Relaxed structures from a DFT study of acetic acid adsorbed on 4H-SiC(0001), with one H on each top Si atom

They can include metastable forms and reference structures, such as a clean host or a free molecule. Learned potentials proposed many of the starting structures, and made any amorphous part.

A slab (C50H28O2Si48), relaxed in r2SCAN+rVV10 with the first 36 atoms held:
128
Lattice="10.6518 0 0 -5.3259 9.2248 0 0 0 32" pbc="T T F"
H 0 0 5
H 5.326 0 5
H 2.663 1.537 5
H 7.989 1.537 5
H 0 3.075 5
H 5.326 3.075 5
H -2.663 4.612 5
H 2.663 4.612 5
H 0 6.15 5
H 5.326 6.15 5
H -2.663 7.687 5
H 2.663 7.687 5
C 0 0 6.098
C 5.326 0 6.098
C 2.663 1.537 6.098
C 7.989 1.537 6.098
C 0 3.075 6.098
C 5.326 3.075 6.098
C -2.663 4.612 6.098
C 2.663 4.612 6.098
C 0 6.15 6.098
C 5.326 6.15 6.098
C -2.663 7.687 6.098
C 2.663 7.687 6.098
Si 3.551 0 6.729
Si 8.877 0 6.729
Si 0.888 1.537 6.729
Si 6.213 1.537 6.729
Si -1.775 3.075 6.729
Si 3.551 3.075 6.729
Si 0.888 4.612 6.729
Si 6.213 4.612 6.729
Si -1.775 6.15 6.729
Si 3.551 6.15 6.729
Si -4.438 7.687 6.729
Si 0.888 7.687 6.729
C 3.551 0 8.617
C 8.877 0 8.617
C 0.888 1.537 8.617
C 6.214 1.537 8.617
C -1.775 3.075 8.617
C 3.551 3.074 8.617
C 0.888 4.612 8.617
C 6.214 4.612 8.617
C -1.775 6.15 8.617
C 3.551 6.149 8.617
C -4.438 7.687 8.617
C 0.888 7.687 8.617
Si 0 0 9.246
Si 5.326 -0.001 9.246
Si 2.663 1.537 9.246
Si 7.989 1.537 9.246
Si 0 3.075 9.246
Si 5.326 3.075 9.246
Si -2.663 4.612 9.246
Si 2.663 4.612 9.245
Si 0 6.149 9.245
Si 5.326 6.149 9.246
Si -2.663 7.687 9.246
Si 2.663 7.687 9.246
C 0.001 0 11.129
C 5.326 -0.001 11.129
C 2.663 1.537 11.13
C 7.989 1.537 11.129
C 0 3.074 11.13
C 5.326 3.075 11.129
C -2.663 4.612 11.129
C 2.663 4.611 11.129
C 0 6.149 11.129
C 5.326 6.149 11.129
C -2.663 7.687 11.13
C 2.664 7.687 11.129
Si 1.775 -0.001 11.765
Si 7.102 -0.001 11.764
Si -0.887 1.537 11.765
Si 4.438 1.537 11.763
Si 1.776 3.074 11.764
Si 7.102 3.075 11.763
Si -0.887 4.612 11.764
Si 4.439 4.612 11.763
Si -3.55 6.149 11.765
Si 1.775 6.149 11.761
Si -0.887 7.687 11.764
Si 4.439 7.687 11.764
C 1.775 -0.001 13.657
C 7.102 -0.001 13.656
C -0.887 1.537 13.657
C 4.439 1.537 13.655
C 1.776 3.074 13.657
C 7.101 3.075 13.654
C -0.887 4.612 13.657
C 4.439 4.612 13.657
C -3.55 6.149 13.657
C 1.775 6.148 13.652
C -0.887 7.687 13.657
C 4.439 7.687 13.656
Si 0 -0.001 14.282
Si 5.327 -0.001 14.27
Si 2.663 1.536 14.273
Si 7.99 1.538 14.273
Si 0 3.074 14.275
Si 5.327 3.074 14.269
Si -2.663 4.612 14.272
Si 2.663 4.612 14.27
Si 0.001 6.15 14.271
Si 5.326 6.15 14.274
Si -2.663 7.687 14.275
Si 2.664 7.685 14.269
H 5.327 -0.001 15.761
H 2.668 1.538 15.764
H 7.986 1.545 15.761
H 0 3.075 15.765
H 5.328 3.073 15.761
H 2.662 4.617 15.762
H 7.987 4.608 15.763
H 5.324 6.149 15.765
H 0.007 6.151 15.763
H -2.66 7.686 15.765
H 2.665 7.674 15.757
H 5.325 9.224 15.769
H 5.936 1.381 17.801
O 3.324 9.092 18.03
H 1.849 7.361 18.063
C 2.144 9.202 18.25
O 1.307 8.137 18.266
C 6.738 1.251 18.529
H 7.426 2.089 18.483
H 6.27 1.199 19.513

A slab (C50H28O2Si48), relaxed in r2SCAN+rVV10 with the first 36 atoms held:
128
Lattice="10.6518 0 0 -5.3259 9.2248 0 0 0 32" pbc="T T F"
H 0 0 5
H 5.326 0 5
H 2.663 1.537 5
H 7.989 1.537 5
H 0 3.075 5
H 5.326 3.075 5
H -2.663 4.612 5
H 2.663 4.612 5
H 0 6.15 5
H 5.326 6.15 5
H -2.663 7.687 5
H 2.663 7.687 5
C 0 0 6.098
C 5.326 0 6.098
C 2.663 1.537 6.098
C 7.989 1.537 6.098
C 0 3.075 6.098
C 5.326 3.075 6.098
C -2.663 4.612 6.098
C 2.663 4.612 6.098
C 0 6.15 6.098
C 5.326 6.15 6.098
C -2.663 7.687 6.098
C 2.663 7.687 6.098
Si 3.551 0 6.729
Si 8.877 0 6.729
Si 0.888 1.537 6.729
Si 6.213 1.537 6.729
Si -1.775 3.075 6.729
Si 3.551 3.075 6.729
Si 0.888 4.612 6.729
Si 6.213 4.612 6.729
Si -1.775 6.15 6.729
Si 3.551 6.15 6.729
Si -4.438 7.687 6.729
Si 0.888 7.687 6.729
C 3.551 0 8.617
C 8.877 0 8.617
C 0.888 1.537 8.617
C 6.214 1.537 8.617
C -1.775 3.075 8.617
C 3.551 3.075 8.617
C 0.888 4.612 8.617
C 6.214 4.612 8.617
C -1.775 6.15 8.617
C 3.551 6.15 8.617
C -4.438 7.687 8.617
C 0.888 7.687 8.617
Si 0 0 9.246
Si 5.327 0 9.246
Si 2.663 1.537 9.246
Si 7.989 1.537 9.246
Si 0 3.075 9.246
Si 5.326 3.075 9.246
Si -2.663 4.612 9.246
Si 2.663 4.612 9.246
Si 0 6.149 9.245
Si 5.326 6.149 9.246
Si -2.663 7.687 9.246
Si 2.663 7.687 9.246
C 0.001 0 11.129
C 5.327 0 11.129
C 2.663 1.537 11.13
C 7.989 1.537 11.13
C 0.001 3.075 11.13
C 5.327 3.075 11.129
C -2.663 4.612 11.13
C 2.663 4.612 11.129
C 0 6.149 11.129
C 5.327 6.149 11.129
C -2.663 7.687 11.129
C 2.663 7.687 11.129
Si 1.776 0 11.764
Si 7.102 0 11.765
Si -0.888 1.537 11.765
Si 4.439 1.538 11.763
Si 1.776 3.075 11.765
Si 7.102 3.074 11.765
Si -0.887 4.612 11.764
Si 4.439 4.612 11.764
Si -3.55 6.149 11.763
Si 1.775 6.149 11.762
Si -0.887 7.687 11.762
Si 4.439 7.687 11.762
C 1.776 0 13.657
C 7.102 0 13.658
C -0.887 1.537 13.657
C 4.439 1.538 13.655
C 1.776 3.075 13.658
C 7.102 3.074 13.657
C -0.887 4.612 13.657
C 4.439 4.612 13.657
C -3.55 6.15 13.657
C 1.775 6.149 13.654
C -0.888 7.687 13.654
C 4.44 7.687 13.653
Si -0.001 0 14.274
Si 5.326 0 14.27
Si 2.665 1.537 14.272
Si 7.99 1.538 14.283
Si 0 3.074 14.275
Si 5.327 3.074 14.274
Si -2.663 4.611 14.274
Si 2.663 4.613 14.271
Si 0 6.15 14.271
Si 5.326 6.15 14.27
Si -2.662 7.687 14.269
Si 2.665 7.686 14.267
H 5.319 0.001 15.758
H 2.667 1.534 15.764
H 7.99 1.54 15.77
H 0 3.075 15.765
H 5.324 3.073 15.764
H -2.663 4.614 15.764
H 2.663 4.619 15.763
H 0.001 6.153 15.762
H 5.323 6.152 15.762
H -2.662 7.687 15.761
H 2.676 7.678 15.756
H 5.325 9.221 15.764
H -0.944 7.869 17.909
H 2.406 6.944 18.026
O 1.901 9.163 17.99
C 1.116 8.285 18.248
O 1.468 6.978 18.267
H 4.731 0.29 18.511
C -0.33 8.465 18.586
H -0.517 8.1 19.596

A slab (C50H28O2Si48), relaxed in r2SCAN+rVV10 with the first 36 atoms held:
128
Lattice="10.6518 0 0 -5.3259 9.2248 0 0 0 32" pbc="T T F"
H 0 0 5
H 5.326 0 5
H 2.663 1.537 5
H 7.989 1.537 5
H 0 3.075 5
H 5.326 3.075 5
H -2.663 4.612 5
H 2.663 4.612 5
H 0 6.15 5
H 5.326 6.15 5
H -2.663 7.687 5
H 2.663 7.687 5
C 0 0 6.098
C 5.326 0 6.098
C 2.663 1.537 6.098
C 7.989 1.537 6.098
C 0 3.075 6.098
C 5.326 3.075 6.098
C -2.663 4.612 6.098
C 2.663 4.612 6.098
C 0 6.15 6.098
C 5.326 6.15 6.098
C -2.663 7.687 6.098
C 2.663 7.687 6.098
Si 3.551 0 6.729
Si 8.877 0 6.729
Si 0.888 1.537 6.729
Si 6.213 1.537 6.729
Si -1.775 3.075 6.729
Si 3.551 3.075 6.729
Si 0.888 4.612 6.729
Si 6.213 4.612 6.729
Si -1.775 6.15 6.729
Si 3.551 6.15 6.729
Si -4.438 7.687 6.729
Si 0.888 7.687 6.729
C 3.551 0 8.617
C 8.877 0 8.617
C 0.888 1.537 8.617
C 6.213 1.537 8.617
C -1.775 3.075 8.617
C 3.551 3.075 8.617
C 0.888 4.612 8.617
C 6.214 4.612 8.617
C -1.775 6.15 8.617
C 3.551 6.15 8.617
C -4.438 7.687 8.617
C 0.888 7.687 8.617
Si 0 0 9.246
Si 5.326 0 9.246
Si 2.663 1.537 9.246
Si 7.989 1.537 9.245
Si 0 3.075 9.246
Si 5.326 3.075 9.246
Si -2.663 4.612 9.246
Si 2.663 4.612 9.246
Si 0 6.15 9.246
Si 5.326 6.15 9.246
Si -2.663 7.687 9.246
Si 2.663 7.687 9.246
C 0 -0.001 11.129
C 5.326 0 11.129
C 2.663 1.537 11.129
C 7.989 1.537 11.128
C 0 3.075 11.129
C 5.326 3.075 11.13
C -2.663 4.612 11.129
C 2.663 4.612 11.129
C 0 6.15 11.13
C 5.326 6.15 11.13
C -2.663 7.687 11.129
C 2.663 7.687 11.129
Si 1.776 0 11.764
Si 7.101 -0.001 11.764
Si -0.888 1.537 11.762
Si 4.439 1.537 11.764
Si 1.776 3.075 11.762
Si 7.101 3.075 11.763
Si -0.887 4.613 11.765
Si 4.438 4.612 11.764
Si -3.55 6.15 11.764
Si 1.775 6.15 11.765
Si -0.887 7.687 11.765
Si 4.438 7.687 11.764
C 1.776 0 13.657
C 7.101 -0.001 13.656
C -0.888 1.537 13.653
C 4.438 1.538 13.657
C 1.776 3.075 13.653
C 7.101 3.074 13.655
C -0.887 4.613 13.658
C 4.438 4.612 13.657
C -3.55 6.15 13.657
C 1.776 6.15 13.656
C -0.888 7.687 13.656
C 4.439 7.687 13.657
Si 0 0.001 14.271
Si 2.662 1.538 14.271
Si 7.989 1.536 14.272
Si 0 3.074 14.266
Si 5.327 3.075 14.27
Si -2.663 4.612 14.269
Si 2.662 4.613 14.273
Si 5.326 6.15 14.273
Si 0.001 6.151 14.283
Si -2.661 7.687 14.275
Si 2.662 7.686 14.274
Si 0 9.224 14.274
H 0 0.005 15.763
H 5.326 0.001 15.764
H 2.659 1.541 15.762
H 7.99 1.538 15.762
H 0.007 3.065 15.754
H 5.331 3.076 15.763
H 2.66 4.608 15.764
H 7.983 4.611 15.761
H 5.327 6.149 15.764
H 0.003 6.154 15.769
H -2.664 7.688 15.765
H 2.664 7.687 15.764
H 8.145 3.556 17.901
H 0.535 1.898 18.017
O -0.621 4.82 18.043
O 8.83 2.93 18.183
C -0.671 3.637 18.27
H 1.399 3.335 18.638
C 0.475 2.766 18.675
H 0.308 2.392 19.686

A slab (C48H24Si48), relaxed in r2SCAN+rVV10 with the first 36 atoms held:
120
Lattice="10.6518 0 0 -5.3259 9.2248 0 0 0 28" pbc="T T F"
H 0 0 5
H 5.326 0 5
H 2.663 1.537 5
H 7.989 1.537 5
H 0 3.075 5
H 5.326 3.075 5
H -2.663 4.612 5
H 2.663 4.612 5
H 0 6.15 5
H 5.326 6.15 5
H -2.663 7.687 5
H 2.663 7.687 5
C 0 0 6.098
C 5.326 0 6.098
C 2.663 1.537 6.098
C 7.989 1.537 6.098
C 0 3.075 6.098
C 5.326 3.075 6.098
C -2.663 4.612 6.098
C 2.663 4.612 6.098
C 0 6.15 6.098
C 5.326 6.15 6.098
C -2.663 7.687 6.098
C 2.663 7.687 6.098
Si 3.551 0 6.729
Si 8.877 0 6.729
Si 0.888 1.537 6.729
Si 6.213 1.537 6.729
Si -1.775 3.075 6.729
Si 3.551 3.075 6.729
Si 0.888 4.612 6.729
Si 6.213 4.612 6.729
Si -1.775 6.15 6.729
Si 3.551 6.15 6.729
Si -4.438 7.687 6.729
Si 0.888 7.687 6.729
C 3.551 0 8.616
C 8.877 0 8.616
C 0.888 1.537 8.616
C 6.214 1.537 8.616
C -1.775 3.075 8.616
C 3.551 3.075 8.616
C 0.888 4.612 8.616
C 6.214 4.612 8.616
C 3.551 6.15 8.616
C -1.775 6.15 8.616
C -4.438 7.687 8.616
C 0.888 7.687 8.616
Si 0 0 9.244
Si 5.326 0 9.244
Si 2.663 1.538 9.244
Si 7.989 1.538 9.244
Si 0 3.075 9.244
Si 5.326 3.075 9.244
Si -2.663 4.612 9.244
Si 2.663 4.612 9.244
Si 0 6.15 9.244
Si 5.326 6.15 9.244
Si -2.663 7.688 9.244
Si 2.663 7.688 9.244
C 0 0 11.126
C 5.326 0 11.126
C 2.663 1.538 11.127
C 7.989 1.538 11.126
C 0 3.075 11.126
C 5.326 3.075 11.126
C -2.663 4.613 11.126
C 2.663 4.613 11.126
C 0 6.15 11.126
C 5.326 6.15 11.126
C -2.663 7.688 11.126
C 2.663 7.688 11.126
Si 1.776 0 11.76
Si 7.102 0 11.76
Si -0.887 1.538 11.76
Si 4.439 1.538 11.76
Si 1.776 3.075 11.76
Si 7.102 3.075 11.76
Si -0.887 4.612 11.761
Si 4.439 4.612 11.76
Si -3.55 6.15 11.76
Si 1.776 6.15 11.76
Si -0.887 7.688 11.76
Si 4.439 7.688 11.76
C 1.776 0 13.652
C 7.101 0 13.652
C -0.887 1.537 13.652
C 4.439 1.538 13.652
C 1.776 3.075 13.652
C 7.102 3.075 13.651
C -0.888 4.614 13.653
C 4.439 4.613 13.652
C -3.551 6.151 13.651
C 1.775 6.15 13.65
C -0.888 7.688 13.651
C 4.438 7.687 13.652
Si 0 0 14.268
Si 5.326 0 14.268
Si 2.664 1.538 14.268
Si 7.989 1.537 14.268
Si 0 3.075 14.269
Si 5.327 3.075 14.268
Si -2.664 4.613 14.268
Si 2.663 4.614 14.268
Si 0.001 6.151 14.268
Si 5.326 6.15 14.268
Si -2.663 7.688 14.268
Si 2.663 7.687 14.268
H 0.001 0 15.759
H 2.662 1.538 15.758
H 7.988 1.538 15.758
H 0.001 3.074 15.758
H 5.328 3.076 15.759
H 2.662 4.615 15.758
H 7.985 4.612 15.758
H 0.005 6.153 15.758
H 5.327 6.15 15.759
H -2.662 7.687 15.758
H 2.661 7.685 15.759
H 0 9.223 15.759
